Relaxed surfaces of ZnTi6Mg2 (I4/mmm)

Miller indices refer to the conventional cell with roughly a = 2.9 Å, c = 38.2 Å. A slab's termination, or an adsorbate's site, needn't be the most stable one. Unless it was free, the lattice is the bulk crystal's, which may come from another functional.

A (001) slab (2 Mg, 6 Ti and 1 Zn atoms), relaxed in r2SCAN+rVV10:
9
Lattice="2.8772 0 0 0 2.8772 0 0 0 31.4077" pbc="T T F"
Mg 0 0 7.472
Ti 1.439 1.439 9.772
Ti 0 0 11.781
Ti 1.439 1.439 13.818
Zn 0 0 15.704
Ti 1.439 1.439 17.59
Ti 0 0 19.627
Ti 1.439 1.439 21.636
Mg 0 0 23.936
